Relaxed point defects in MgHfSb2Pt2 (P-4m2)

Each is one defect in a periodic cell, named by the atoms that it adds and removes. Nearby atoms may have rearranged, and its site needn't be the most stable one. Unless it was free, the lattice is the bulk crystal's, which may come from another functional.

One interstitial H atom (HHf2Mg2Pt4Sb4), relaxed in r2SCAN+rVV10 with the lattice free:
13
Lattice="-4.5355 -4.4243 -0.0377 0 8.8486 0.0754 0 22.0695 -6.1406" pbc="T T T"
Sb -2.265 19.844 -6.123
Mg -4.506 22.06 -6.12
Mg -0.025 22.06 -6.12
Pt -4.487 15.421 -4.559
Pt -0.044 24.269 -4.484
H -2.265 21.664 -4.144
Hf -2.265 11.199 -3.173
Hf -2.265 15.382 -3.059
Sb -4.502 8.8 -3.041
Sb -0.029 17.648 -2.966
Pt -2.265 8.793 -1.591
Pt -2.265 4.422 -1.484
Sb -2.265 2.138 0.017
